Relaxed structures: P-62m TaN(11-20) on Fd-3m Ti2C(100)

3 cells of TaN(11-20) on 2 of Ti2C(100), with [1-100] along [001]; the film is strained by −1.2% and −4.2% in the plane and +2.4% along its normal. The learned potential PET-MAD placed the film on the substrate, for up to three pairs of terminations. DFT then relaxed up to 6 Å on each side of the interface, with the rest of the substrate held and the rest of the film rigid, and the same atoms of each slab alone.

The interface (24 C, 45 N, 45 Ta and 48 Ti atoms), relaxed in r2SCAN+rVV10:
162
Lattice="6.0895 6.0895 0 -6.0895 6.0895 0 0 0 38.4" pbc="T T F"
C -4.575 6.089 7.033
C -1.518 6.088 7.035
C 1.515 6.089 7.033
C 4.572 6.088 7.035
Ti -3.045 4.661 7.183
Ti 3.044 4.661 7.183
Ti -3.047 7.515 7.186
Ti 3.043 7.515 7.186
Ti -0.001 1.419 7.264
Ti 0.002 4.67 7.257
Ti -0.001 7.508 7.264
Ti 0.002 10.759 7.257
C -3.045 4.576 9.243
C 3.044 4.576 9.243
Ti -4.508 6.088 9.245
Ti -1.583 6.09 9.245
Ti 1.582 6.088 9.245
Ti 4.506 6.09 9.245
C -3.046 7.603 9.244
C 3.044 7.603 9.244
Ti -1.602 3.047 9.253
Ti 1.597 3.045 9.254
Ti -1.602 9.136 9.253
Ti 1.597 9.134 9.254
Ti -3.045 4.496 11.334
Ti 3.045 4.496 11.334
Ti -3.045 7.687 11.332
Ti 3.044 7.687 11.332
Ti -0.001 1.595 11.403
C -1.52 3.044 11.355
C 1.52 3.044 11.357
Ti 0.001 4.496 11.402
Ti 0 7.684 11.403
C -1.52 9.133 11.355
C 1.52 9.133 11.357
Ti 0.001 10.585 11.402
C -0.001 1.518 13.525
Ti -1.434 3.039 13.453
Ti 1.445 3.04 13.454
C 0.012 4.565 13.503
Ti -1.433 6.071 13.517
Ti 1.45 6.088 13.544
C 0 7.603 13.503
Ti -1.439 9.136 13.459
Ti 1.445 9.131 13.456
C 0.001 10.664 13.513
Ti -4.651 6.098 13.563
Ti 4.647 6.095 13.575
Ti -3.052 4.631 15.618
Ti 0.005 4.622 15.605
Ti 3.028 4.663 15.62
C -1.528 6.05 15.607
Ti -3.052 7.507 15.625
Ti 0.002 7.536 15.586
Ti 0.002 10.719 15.625
Ti 0.011 1.457 15.664
C -4.565 6.079 15.688
C 1.517 6.1 15.684
C 4.569 6.085 15.703
Ti 3.048 7.525 15.666
C 2.976 4.383 17.571
C -3.038 4.471 17.605
C -2.785 7.634 17.606
C 3.072 7.668 17.677
Ti -1.612 5.976 17.771
Ti -1.536 9.201 17.834
Ti -4.472 6.117 17.855
Ti 1.637 6.126 17.903
Ti 4.383 6.082 17.883
Ti -1.473 2.962 18.012
Ti 1.737 9.087 18.046
Ti 1.675 2.856 18.085
N 0.719 7.682 19.511
N 0.253 3.24 19.554
N -3.867 7.261 19.613
N -1.647 5.261 19.682
N 2.758 5.657 19.665
N -1.35 9.702 19.701
N 4.573 7.485 19.944
N 0.499 11.54 19.923
N 2.512 9.493 20.029
Ta 0.478 1.392 20.635
Ta -3.553 5.47 20.637
Ta -0.451 6.482 20.647
Ta 2.524 7.472 20.643
Ta -2.595 8.466 20.641
Ta -1.501 3.448 20.716
Ta 1.514 4.417 20.655
Ta 4.534 5.427 20.702
Ta 0.48 9.486 20.67
N -4.401 6.632 22.239
N -0.326 2.577 22.259
N -2.376 4.622 22.262
N 3.367 6.299 22.265
N 1.337 8.309 22.25
N -0.686 10.342 22.265
N 1.518 4.431 22.709
N -0.509 6.466 22.706
N -2.545 8.489 22.697
Ta 1.511 2.389 23.289
Ta -0.517 4.427 23.305
Ta 3.551 4.442 23.301
Ta -2.552 6.453 23.296
Ta 1.525 6.474 23.294
Ta 4.564 7.483 23.34
Ta -0.51 8.5 23.302
Ta 2.528 9.506 23.337
Ta 0.505 11.538 23.336
N 0.332 3.236 24.881
N -1.697 5.266 24.881
N 2.699 5.628 24.88
N -3.727 7.296 24.881
N 0.67 7.658 24.88
N -1.36 9.688 24.88
N 4.561 7.476 25.384
N 2.531 9.506 25.384
N 0.501 11.536 25.384
Ta 0.51 1.397 25.956
Ta -1.519 3.427 25.956
Ta 1.514 4.433 25.992
Ta 4.548 5.437 25.954
Ta -3.549 5.457 25.956
Ta -0.515 6.462 25.992
Ta 2.519 7.466 25.954
Ta -2.545 8.492 25.992
Ta 0.489 9.496 25.954
N -0.388 2.524 27.59
N -2.418 4.554 27.59
N 3.428 6.344 27.592
N -4.448 6.583 27.59
N 1.399 8.374 27.592
N -0.631 10.404 27.592
N 1.521 4.434 27.995
N -0.509 6.464 27.995
N -2.539 8.494 27.995
Ta 1.511 2.396 28.558
Ta -0.519 4.426 28.558
Ta 3.558 4.443 28.561
Ta -2.549 6.456 28.558
Ta 1.528 6.473 28.561
Ta -0.502 8.502 28.561
Ta 4.566 7.479 28.796
Ta 2.537 9.509 28.796
Ta 0.507 11.539 28.796
N 0.44 3.353 30.169
N -1.59 5.383 30.169
N 2.607 5.518 30.17
N -3.62 7.413 30.169
N 0.577 7.548 30.17
N -1.453 9.578 30.17
N 4.568 7.481 31.117
N 2.539 9.511 31.117
N 0.509 11.541 31.117
Ta 0.561 1.443 31.158
Ta -1.469 3.473 31.158
Ta 4.518 5.4 31.153
Ta -3.499 5.503 31.158
Ta 2.488 7.429 31.153
Ta 0.458 9.459 31.153
Ta 1.525 4.433 31.455
Ta -0.505 6.463 31.455
Ta -2.535 8.493 31.455

The strained slab of P-62m TaN(11-20) alone (45 N and 45 Ta atoms), relaxed in r2SCAN+rVV10:
90
Lattice="6.0895 6.0895 0 -6.0895 6.0895 0 0 0 25.6" pbc="T T F"
N 0.409 3.2 6.935
N -1.621 5.23 6.935
N 2.739 5.533 6.935
N -3.651 7.259 6.935
N 0.709 7.563 6.935
N -1.321 9.593 6.935
N 4.619 7.411 7.338
N 2.589 9.441 7.338
N 0.559 11.471 7.338
Ta 0.598 1.359 7.81
Ta -1.432 3.389 7.81
Ta 4.58 5.344 7.81
Ta -3.462 5.418 7.81
Ta 2.55 7.374 7.81
Ta 0.52 9.404 7.81
Ta 1.574 4.366 7.926
Ta -0.456 6.396 7.926
Ta -2.486 8.426 7.926
N -0.284 2.506 9.495
N -2.313 4.535 9.495
N 3.432 6.228 9.495
N -4.343 6.565 9.495
N 1.402 8.258 9.495
N -0.628 10.287 9.495
N 1.574 4.367 9.992
N -0.456 6.396 9.992
N -2.486 8.426 9.992
Ta 1.561 2.319 10.543
Ta -0.469 4.349 10.543
Ta 3.617 4.384 10.542
Ta -2.498 6.379 10.543
Ta 1.587 6.414 10.542
Ta -0.443 8.444 10.542
Ta 4.619 7.412 10.582
Ta 2.589 9.441 10.582
Ta 0.559 11.471 10.582
N 0.391 3.171 12.13
N -1.639 5.201 12.13
N 2.758 5.563 12.129
N -3.669 7.231 12.13
N 0.728 7.593 12.129
N -1.302 9.623 12.129
N 4.619 7.411 12.633
N 2.59 9.441 12.633
N 0.56 11.471 12.633
Ta 0.569 1.332 13.204
Ta -1.461 3.361 13.204
Ta 1.573 4.367 13.241
Ta -3.491 5.391 13.204
Ta 4.607 5.371 13.202
Ta -0.457 6.397 13.241
Ta 2.577 7.401 13.202
Ta -2.487 8.427 13.241
Ta 0.547 9.431 13.202
N -0.33 2.459 14.838
N -2.359 4.489 14.838
N 3.487 6.279 14.84
N -4.389 6.518 14.838
N 1.457 8.309 14.84
N -0.573 10.339 14.84
N 1.579 4.369 15.244
N -0.451 6.399 15.244
N -2.481 8.429 15.244
Ta 1.57 2.331 15.807
Ta -0.46 4.361 15.807
Ta 3.616 4.378 15.81
Ta -2.49 6.39 15.807
Ta 1.586 6.407 15.81
Ta -0.443 8.437 15.81
Ta 4.625 7.414 16.045
Ta 2.595 9.444 16.045
Ta 0.565 11.473 16.045
N 0.498 3.288 17.418
N -1.531 5.318 17.418
N 2.666 5.453 17.419
N -3.561 7.348 17.418
N 0.636 7.483 17.419
N -1.394 9.512 17.419
Ta 0.619 1.378 18.407
Ta -1.411 3.408 18.407
Ta 4.577 5.334 18.401
Ta -3.44 5.438 18.407
Ta 2.547 7.364 18.401
N 4.627 7.416 18.366
Ta 0.517 9.394 18.401
N 2.597 9.446 18.366
N 0.567 11.476 18.366
Ta 1.583 4.368 18.704
Ta -0.447 6.398 18.704
Ta -2.476 8.428 18.704
